Relaxed structures from a DFT study of interstitial Ta at the Frank partial of interstitial type in Si (Fd-3m)

They can include metastable forms and reference structures, such as a clean host or a free molecule. Learned potentials proposed many of the starting structures, and made any amorphous part.

The defect in the dipole's cell (Si624Ta, charge -1), relaxed in r2SCAN:
625
Lattice="20.0514 -20.3168 -0.0005 20.2121 20.3168 -0.0013 0 0 15.3992" pbc="T T T"
Si 25.361 -12.437 0.015
Si 25.372 -10.102 0.046
Si 18.652 -9.771 0.019
Si 14.155 -9.109 0.009
Si 20.896 -9.047 0.034
Si 14.154 -6.73 0.044
Si 25.615 6.807 0.037
Si 18.815 9.018 0.035
Si 21.063 9.768 0.015
Si 14.323 12.405 0.027
Si 16.598 12.971 -0.001
Si 27.659 -9.591 0.086
Si 27.648 -7.223 0.088
Si 20.907 -6.703 0.067
Si 29.93 -6.71 0.063
Si 23.18 -6.056 0.08
Si 16.39 -5.882 0.064
Si 29.942 -4.361 0.057
Si 23.209 -3.694 0.108
Si 16.399 -3.508 0.11
Si 25.484 -3.043 0.117
Si 11.805 -2.8 0.12
Si 18.678 -2.739 0.112
Si 21.104 2.743 0.117
Si 23.404 3.514 0.116
Si 16.486 3.597 0.128
Si 23.386 5.905 0.06
Si 16.525 5.973 0.091
Si 9.796 6.53 0.124
Si 18.806 6.664 0.069
Si 12.065 7.104 0.107
Si 12.058 9.477 0.085
Si 14.331 10.054 0.055
Si 25.389 -0.645 0.207
Si 18.732 -0.368 0.172
Si 21.009 0.368 0.157
Si 14.195 2.882 0.159
Si 28.171 3.173 0.167
Si 9.772 4.139 0.172
Si 27.688 -0.534 0.331
Si 14.19 0.466 0.271
Si 11.922 -0.296 0.425
Si 29.2 1.151 1.037
Si 8.271 -1.333 1.472
Si 5.98 -1.134 1.601
Si 5.932 1.125 1.659
Si 3.817 1.943 1.749
Si 37.779 1.984 1.748
Si 22.03 18.349 1.743
Si 19.71 -19.15 1.761
Si 6.371 -4.745 1.847
Si 8.495 -3.62 1.846
Si 35.578 -1.886 1.817
Si 33.558 1.174 1.754
Si 22.104 16.009 1.842
Si 19.876 19.156 1.771
Si 24.119 -16.079 1.878
Si 17.563 -15.992 1.858
Si 19.758 -15.215 1.868
Si 26.451 -13.282 1.942
Si 13.159 -13.056 1.897
Si 19.757 -12.887 1.906
Si 15.332 -12.153 1.907
Si 21.99 -12.179 1.921
Si 15.311 -9.81 1.936
Si 10.83 -9.509 1.901
Si 10.863 -7.144 1.893
Si 33.278 -4.695 1.921
Si 35.568 -4.21 1.882
Si 33.395 -1.081 1.871
Si 6.367 4.714 1.902
Si 33.45 4.963 1.881
Si 28.881 7.326 1.9
Si 22.218 9.029 1.941
Si 28.896 9.682 1.894
Si 24.442 9.901 1.923
Si 17.697 12.157 1.92
Si 24.432 12.259 1.888
Si 19.931 12.885 1.899
Si 26.61 13.251 1.87
Si 19.909 15.218 1.861
Si 28.752 -10.49 2.018
Si 22.003 -9.851 1.957
Si 24.278 -9.254 1.975
Si 17.534 -8.993 1.951
Si 31.007 -7.575 2.012
Si 24.283 -6.905 2.002
Si 17.537 -6.638 1.987
Si 26.561 -6.325 2.022
Si 12.992 -6.001 1.974
Si 19.796 -5.889 1.998
Si 26.602 -3.946 2.031
Si 12.977 -3.574 2.036
Si 19.826 -3.525 2.033
Si 22.114 -2.822 2.038
Si 15.244 -2.729 2.044
Si 24.618 2.744 2.03
Si 19.935 3.522 2.033
Si 31.307 4.069 1.951
Si 19.956 5.888 1.996
Si 26.774 6.113 1.979
Si 13.134 6.179 2.037
Si 22.223 6.663 1.977
Si 15.411 6.817 2.012
Si 8.707 7.454 2.034
Si 15.422 9.183 1.979
Si 17.696 9.818 1.956
Si 10.973 10.379 2.012
Si 13.232 13.278 1.95
Si 28.943 -3.601 2.072
Si 22.139 -0.431 2.086
Si 24.404 0.322 2.109
Si 17.595 0.42 2.108
Si 17.637 2.795 2.055
Si 10.809 3.138 2.132
Si 26.893 3.708 2.073
Si 13.094 3.778 2.075
Si 28.891 -1.303 2.192
Si 15.324 -0.339 2.169
Si 31.427 1.821 2.303
Si 10.874 0.707 2.428
Si 8.811 -0.07 3.335
Si 4.993 -1.916 3.549
Ta 29.802 0.521 3.605
Si 7.134 1.589 3.579
Si 34.684 1.98 3.623
Si 20.723 -18.351 3.696
Si 31.987 -1.371 3.739
Si 2.831 -1.161 3.657
Si 36.744 -1.134 3.681
Si 2.81 1.149 3.674
Si 36.817 1.182 3.681
Si 18.84 18.357 3.69
Si 20.83 -16.012 3.79
Si 23.049 -15.286 3.806
Si 16.505 -15.205 3.8
Si 23.082 -12.976 3.845
Si 16.46 -12.882 3.83
Si 18.667 -12.099 3.839
Si 11.994 -10.123 3.835
Si 7.571 -7.655 3.806
Si 9.711 -6.504 3.811
Si 5.163 -4.202 3.763
Si 9.723 -4.122 3.796
Si 32.21 -3.75 3.828
Si 7.454 3.865 3.824
Si 34.556 4.278 3.803
Si 30.05 6.827 3.848
Si 32.198 7.863 3.826
Si 27.751 10.306 3.83
Si 21.049 12.112 3.826
Si 23.26 12.927 3.81
Si 16.601 12.969 3.839
Si 23.208 15.249 3.771
Si 16.605 15.289 3.799
Si 18.826 16.013 3.781
Si 25.363 -12.434 3.869
Si 25.375 -10.099 3.902
Si 18.659 -9.763 3.874
Si 27.662 -9.587 3.942
Si 14.155 -9.102 3.867
Si 20.903 -9.04 3.888
Si 14.155 -6.726 3.899
Si 20.912 -6.697 3.921
Si 23.185 -6.05 3.932
Si 16.391 -5.878 3.917
Si 28.296 2.898 3.856
Si 23.405 3.513 3.932
Si 30.061 4.528 3.868
Si 23.387 5.906 3.901
Si 16.525 5.973 3.939
Si 18.806 6.664 3.917
Si 25.609 6.826 3.893
Si 18.815 9.018 3.882
Si 25.6 9.215 3.86
Si 12.058 9.478 3.939
Si 21.064 9.769 3.863
Si 14.332 10.05 3.901
Si 14.326 12.4 3.865
Si 27.656 -7.217 3.95
Si 29.939 -6.715 3.981
Si 29.976 -4.373 4.027
Si 23.213 -3.69 3.959
Si 16.401 -3.505 3.963
Si 25.494 -3.06 3.97
Si 11.804 -2.8 3.972
Si 18.681 -2.737 3.965
Si 18.738 -0.366 4.024
Si 21.018 0.369 4.012
Si 21.106 2.744 3.954
Si 14.195 2.881 4.008
Si 16.485 3.596 3.977
Si 9.771 4.138 4.023
Si 9.795 6.529 3.975
Si 12.064 7.104 3.959
Si 25.36 -0.678 4.052
Si 14.187 0.466 4.122
Si 27.601 -0.186 4.15
Si 11.919 -0.296 4.277
Si 8.266 -1.331 5.324
Si 31.497 1.591 5.28
Si 5.975 -1.133 5.453
Si 33.572 -1.095 5.476
Si 5.927 1.126 5.509
Si 33.722 1.172 5.526
Si 19.724 -19.151 5.628
Si 35.707 -1.914 5.596
Si 3.812 1.943 5.602
Si 37.799 1.988 5.625
Si 22.027 18.35 5.591
Si 19.872 19.154 5.612
Si 24.12 -16.079 5.728
Si 17.582 -15.986 5.717
Si 19.773 -15.207 5.725
Si 13.137 -13.113 5.744
Si 6.369 -4.741 5.7
Si 33.296 -4.705 5.724
Si 35.591 -4.228 5.724
Si 8.493 -3.618 5.698
Si 31.272 3.851 5.736
Si 33.382 4.894 5.732
Si 24.428 12.264 5.744
Si 19.932 12.883 5.748
Si 26.606 13.255 5.726
Si 19.912 15.217 5.708
Si 22.106 16.01 5.69
Si 26.452 -13.283 5.793
Si 19.771 -12.877 5.76
Si 15.312 -12.178 5.759
Si 22.003 -12.163 5.775
Si 15.303 -9.83 5.788
Si 22.021 -9.83 5.81
Si 10.823 -9.515 5.76
Si 24.297 -9.221 5.829
Si 17.528 -9.001 5.803
Si 10.86 -7.147 5.751
Si 17.536 -6.644 5.839
Si 12.988 -6.003 5.829
Si 24.604 2.728 5.835
Si 26.912 3.574 5.754
Si 6.367 4.714 5.753
Si 19.956 5.888 5.843
Si 26.786 6.038 5.791
Si 22.222 6.66 5.822
Si 28.849 7.324 5.774
Si 22.217 9.028 5.79
Si 15.424 9.181 5.826
Si 28.887 9.682 5.772
Si 17.697 9.817 5.804
Si 24.437 9.908 5.779
Si 17.698 12.157 5.764
Si 13.244 13.272 5.785
Si 28.756 -10.489 5.871
Si 31.022 -7.591 5.888
Si 24.314 -6.862 5.856
Si 26.598 -6.265 5.874
Si 19.796 -5.887 5.85
Si 26.641 -3.864 5.903
Si 12.975 -3.576 5.888
Si 19.83 -3.524 5.885
Si 28.938 -3.293 5.946
Si 22.12 -2.813 5.89
Si 15.241 -2.73 5.895
Si 22.156 -0.429 5.941
Si 17.639 2.795 5.902
Si 19.937 3.522 5.875
Si 13.095 3.775 5.924
Si 13.136 6.176 5.886
Si 15.413 6.815 5.862
Si 8.708 7.455 5.886
Si 10.981 10.366 5.879
Si 15.322 -0.34 6.018
Si 24.431 0.319 5.981
Si 17.592 0.42 5.956
Si 10.809 3.136 5.982
Si 28.912 -0.875 6.133
Si 10.872 0.706 6.279
Si 30.874 0.208 7.076
Si 8.806 -0.068 7.187
Si 4.986 -1.913 7.402
Si 7.128 1.588 7.431
Si 32.473 -1.532 7.466
Si 2.822 -1.161 7.511
Si 36.752 -1.137 7.522
Si 2.814 1.149 7.533
Si 36.795 1.178 7.544
Si 34.658 1.971 7.471
Si 18.847 18.358 7.541
Si 20.729 -18.351 7.562
Si 20.838 -16.011 7.644
Si 16.498 -15.208 7.647
Si 5.159 -4.198 7.615
Si 9.72 -4.12 7.648
Si 34.545 4.268 7.64
Si 16.619 15.279 7.646
Si 23.205 15.253 7.624
Si 18.834 16.013 7.63
Si 23.056 -15.282 7.658
Si 23.09 -12.97 7.696
Si 16.458 -12.886 7.678
Si 25.37 -12.424 7.719
Si 18.668 -12.094 7.689
Si 11.97 -10.186 7.681
Si 18.668 -9.754 7.723
Si 14.134 -9.137 7.715
Si 20.916 -9.019 7.737
Si 7.564 -7.65 7.664
Si 14.145 -6.75 7.748
Si 9.707 -6.503 7.664
Si 32.233 -3.847 7.657
Si 7.454 3.864 7.674
Si 30.006 4.247 7.663
Si 23.383 5.897 7.745
Si 30.005 6.631 7.67
Si 25.617 6.78 7.716
Si 32.148 7.773 7.664
Si 18.815 9.017 7.732
Si 25.603 9.186 7.698
Si 21.064 9.766 7.713
Si 14.335 10.048 7.749
Si 27.738 10.312 7.69
Si 21.048 12.111 7.677
Si 14.333 12.398 7.708
Si 23.255 12.932 7.663
Si 16.608 12.961 7.689
Si 25.385 -10.085 7.75
Si 27.671 -9.568 7.79
Si 27.667 -7.191 7.798
Si 20.937 -6.669 7.77
Si 29.938 -6.639 7.81
Si 23.217 -5.995 7.781
Si 16.382 -5.891 7.767
Si 29.946 -4.255 7.847
Si 23.264 -3.618 7.811
Si 16.396 -3.514 7.812
Si 25.554 -2.926 7.824
Si 11.803 -2.8 7.823
Si 18.676 -2.742 7.813
Si 21.106 2.742 7.796
Si 27.968 2.829 7.761
Si 23.407 3.507 7.765
Si 16.49 3.596 7.827
Si 16.527 5.972 7.789
Si 9.796 6.526 7.825
Si 18.808 6.662 7.767
Si 12.068 7.092 7.811
Si 12.066 9.461 7.791
Si 25.59 -0.499 7.912
Si 18.733 -0.37 7.87
Si 21.011 0.367 7.855
Si 14.198 2.88 7.858
Si 9.77 4.136 7.873
Si 27.875 0.264 7.976
Si 14.188 0.465 7.97
Si 11.921 -0.297 8.126
Si 8.259 -1.33 9.175
Si 31.337 1.397 9.163
Si 5.968 -1.132 9.307
Si 33.663 -1.087 9.417
Si 5.926 1.126 9.366
Si 33.627 1.178 9.35
Si 22.018 18.352 9.448
Si 19.71 -19.152 9.487
Si 8.489 -3.616 9.548
Si 35.772 -1.931 9.467
Si 3.81 1.942 9.462
Si 37.78 1.98 9.486
Si 22.103 16.013 9.544
Si 19.86 19.154 9.474
Si 24.122 -16.08 9.58
Si 17.576 -15.992 9.562
Si 19.769 -15.21 9.572
Si 26.454 -13.282 9.641
Si 13.103 -13.169 9.582
Si 19.77 -12.879 9.608
Si 15.286 -12.209 9.601
Si 22.003 -12.161 9.622
Si 15.29 -9.854 9.633
Si 10.819 -9.534 9.602
Si 17.518 -9.013 9.649
Si 10.859 -7.16 9.595
Si 6.363 -4.735 9.552
Si 33.314 -4.725 9.585
Si 35.605 -4.24 9.572
Si 31.216 3.698 9.559
Si 6.368 4.714 9.602
Si 33.333 4.823 9.562
Si 28.859 7.263 9.601
Si 22.217 9.023 9.641
Si 28.894 9.64 9.602
Si 24.439 9.893 9.62
Si 17.7 12.155 9.619
Si 24.427 12.256 9.589
Si 19.932 12.884 9.6
Si 13.251 13.256 9.635
Si 26.598 13.262 9.577
Si 19.912 15.218 9.562
Si 28.757 -10.488 9.715
Si 22.023 -9.827 9.657
Si 24.299 -9.213 9.675
Si 31.02 -7.579 9.703
Si 24.318 -6.851 9.702
Si 17.532 -6.653 9.685
Si 26.6 -6.248 9.719
Si 12.986 -6.012 9.675
Si 19.794 -5.889 9.696
Si 26.635 -3.84 9.741
Si 12.974 -3.581 9.736
Si 19.828 -3.526 9.731
Si 22.117 -2.806 9.736
Si 15.24 -2.733 9.744
Si 24.53 2.731 9.72
Si 19.948 3.52 9.729
Si 26.793 3.59 9.699
Si 19.959 5.887 9.695
Si 26.762 6.047 9.656
Si 13.139 6.17 9.737
Si 22.227 6.653 9.674
Si 15.414 6.815 9.712
Si 8.709 7.455 9.733
Si 15.426 9.182 9.677
Si 17.699 9.816 9.656
Si 10.979 10.373 9.709
Si 28.913 -3.21 9.775
Si 22.155 -0.426 9.777
Si 24.426 0.327 9.802
Si 17.593 0.418 9.804
Si 17.646 2.794 9.753
Si 10.811 3.136 9.831
Si 13.097 3.772 9.775
Si 15.322 -0.341 9.867
Si 28.837 -0.751 10.011
Si 10.876 0.706 10.127
Si 8.814 -0.069 11.033
Si 30.815 0.124 11.028
Si 4.976 -1.91 11.256
Si 32.46 -1.56 11.345
Si 7.14 1.589 11.278
Si 34.572 1.954 11.327
Si 20.71 -18.355 11.422
Si 2.809 -1.16 11.37
Si 36.745 -1.138 11.415
Si 2.799 1.149 11.389
Si 36.731 1.178 11.39
Si 18.842 18.361 11.415
Si 20.833 -16.015 11.492
Si 23.051 -15.285 11.506
Si 16.483 -15.219 11.486
Si 23.085 -12.974 11.543
Si 16.448 -12.897 11.519
Si 18.659 -12.102 11.533
Si 11.969 -10.193 11.524
Si 7.568 -7.659 11.499
Si 9.707 -6.505 11.505
Si 5.155 -4.194 11.467
Si 9.721 -4.122 11.492
Si 32.234 -3.873 11.51
Si 7.456 3.866 11.523
Si 29.998 4.208 11.504
Si 34.526 4.255 11.477
Si 30.013 6.605 11.51
Si 32.146 7.763 11.506
Si 25.601 9.192 11.549
Si 27.745 10.298 11.519
Si 21.046 12.111 11.529
Si 23.255 12.929 11.51
Si 16.608 12.961 11.543
Si 16.617 15.279 11.506
Si 23.203 15.251 11.474
Si 18.831 16.015 11.484
Si 25.365 -12.43 11.565
Si 25.379 -10.092 11.595
Si 18.661 -9.762 11.569
Si 27.666 -9.578 11.633
Si 14.132 -9.142 11.559
Si 20.908 -9.027 11.583
Si 27.658 -7.204 11.636
Si 14.145 -6.753 11.594
Si 20.928 -6.678 11.616
Si 29.933 -6.666 11.621
Si 23.206 -6.007 11.628
Si 16.381 -5.893 11.613
Si 29.944 -4.295 11.625
Si 27.947 2.805 11.647
Si 23.381 5.901 11.609
Si 16.527 5.974 11.64
Si 18.809 6.663 11.619
Si 25.611 6.792 11.585
Si 18.815 9.018 11.585
Si 12.064 9.466 11.63
Si 21.064 9.766 11.564
Si 14.335 10.047 11.6
Si 14.333 12.396 11.566
Si 23.246 -3.631 11.657
Si 16.396 -3.515 11.659
Si 25.529 -2.944 11.67
Si 11.803 -2.8 11.67
Si 18.676 -2.743 11.66
Si 18.735 -0.37 11.717
Si 21.015 0.365 11.702
Si 21.103 2.741 11.667
Si 14.2 2.88 11.708
Si 23.4 3.513 11.662
Si 16.492 3.597 11.677
Si 9.772 4.138 11.722
Si 9.797 6.528 11.673
Si 12.068 7.096 11.655
Si 25.503 -0.517 11.753
Si 27.746 0.226 11.844
Si 14.19 0.466 11.821
Si 11.922 -0.296 11.975
Si 8.269 -1.331 13.02
Si 31.266 1.396 13.064
Si 5.979 -1.132 13.15
Si 5.938 1.126 13.21
Si 33.558 1.177 13.236
Si 19.668 -19.152 13.339
Si 35.713 -1.921 13.348
Si 33.587 -1.087 13.329
Si 3.824 1.943 13.301
Si 37.722 1.974 13.341
Si 22.006 18.353 13.31
Si 19.843 19.154 13.348
Si 24.121 -16.079 13.428
Si 17.561 -15.998 13.407
Si 19.757 -15.218 13.418
Si 13.11 -13.157 13.426
Si 15.291 -12.206 13.445
Si 10.824 -9.524 13.444
Si 10.86 -7.154 13.438
Si 6.368 -4.74 13.395
Si 35.592 -4.236 13.427
Si 8.493 -3.618 13.395
Si 31.221 3.721 13.415
Si 33.338 4.834 13.4
Si 28.876 7.28 13.441
Si 28.896 9.651 13.438
Si 24.429 12.259 13.436
Si 26.604 13.256 13.417
Si 19.906 15.221 13.417
Si 22.1 16.011 13.395
Si 26.452 -13.283 13.489
Si 19.757 -12.888 13.454
Si 21.991 -12.175 13.469
Si 15.291 -9.85 13.479
Si 22.008 -9.845 13.505
Si 24.282 -9.24 13.521
Si 17.518 -9.014 13.496
Si 31.016 -7.59 13.535
Si 24.291 -6.887 13.547
Si 17.529 -6.653 13.533
Si 12.988 -6.007 13.521
Si 19.79 -5.895 13.544
Si 33.302 -4.725 13.451
Si 28.888 -3.38 13.546
Si 6.368 4.714 13.451
Si 19.956 5.887 13.547
Si 26.777 6.06 13.516
Si 22.223 6.659 13.531
Si 22.217 9.026 13.492
Si 15.423 9.185 13.531
Si 17.696 9.819 13.508
Si 24.439 9.9 13.47
Si 10.977 10.367 13.549
Si 17.695 12.159 13.476
Si 19.929 12.887 13.452
Si 13.244 13.255 13.491
Si 28.753 -10.491 13.563
Si 26.569 -6.301 13.564
Si 26.595 -3.913 13.573
Si 12.976 -3.578 13.583
Si 19.823 -3.53 13.58
Si 22.111 -2.817 13.589
Si 15.242 -2.732 13.592
Si 22.138 -0.432 13.634
Si 24.574 2.727 13.606
Si 17.64 2.794 13.606
Si 19.939 3.521 13.587
Si 26.858 3.61 13.597
Si 13.096 3.777 13.624
Si 13.136 6.178 13.587
Si 15.413 6.818 13.563
Si 8.707 7.454 13.581
Si 28.731 -1.017 13.7
Si 15.324 -0.341 13.716
Si 24.403 0.316 13.664
Si 17.595 0.419 13.653
Si 10.811 3.138 13.681
Si 10.877 0.707 13.976
Si 30.526 0.021 14.778
Si 8.814 -0.071 14.882
Si 4.994 -1.917 15.098
Si 7.14 1.589 15.129
Si 20.729 -18.353 15.244
Si 32.315 -1.511 15.248
Si 2.833 -1.162 15.21
Si 2.815 1.148 15.222
Si 34.502 1.972 15.21
Si 20.829 -16.014 15.338
Si 16.482 -15.218 15.334
Si 7.571 -7.656 15.345
Si 5.162 -4.201 15.313
Si 9.723 -4.122 15.341
Si 36.679 -1.135 15.299
Si 36.673 1.183 15.258
Si 34.52 4.275 15.327
Si 23.207 15.249 15.322
Si 18.818 16.02 15.338
Si 18.794 18.368 15.281
Si 23.047 -15.287 15.354
Si 23.08 -12.978 15.392
Si 16.443 -12.894 15.37
Si 18.654 -12.108 15.382
Si 11.995 -10.131 15.373
Si 9.711 -6.504 15.354
Si 32.214 -3.852 15.369
Si 7.455 3.866 15.373
Si 30.136 4.451 15.373
Si 30.089 6.774 15.364
Si 32.211 7.851 15.359
Si 25.603 9.202 15.395
Si 27.749 10.304 15.364
Si 21.048 12.112 15.377
Si 23.259 12.928 15.359
Si 16.602 15.292 15.365
